Relaxed structures: Cd2GeSe4

The Ge and Cd atoms of Cd2GeSe4 were arranged in different patterns on the sites that they share. All patterns used one cell of 14 atoms with 6 of these sites, and the atoms and the lattice relaxed.

Cd2GeSe4 (P1), relaxed in PBEsol (VASP) (doubtful: it relaxed to a cell whose proportions differ from the given one's by over 8%):
14
Lattice="-2.9301 2.9538 -5.5017 2.9105 -2.9256 -5.4757 -5.8579 -5.8969 0.0059" pbc="T T T"
Cd -5.736 -3.007 -8.379
Cd -2.857 -0.151 -8.276
Ge -3.094 -5.765 -8.211
Cd -0.162 -2.809 -8.009
Se -4.557 -4.696 -6.702
Se -1.362 -1.162 -6.45
Ge -2.994 -8.716 -5.54
Cd -2.862 -3.029 -5.438
Se -1.193 -4.671 -4.352
Se 1.389 -1.434 -4.391
Se -7.234 -4.268 -4.315
Se -4.609 -1.486 -4.08
Se -4.507 -4.317 -1.424
Se -1.374 -1.458 -1.22
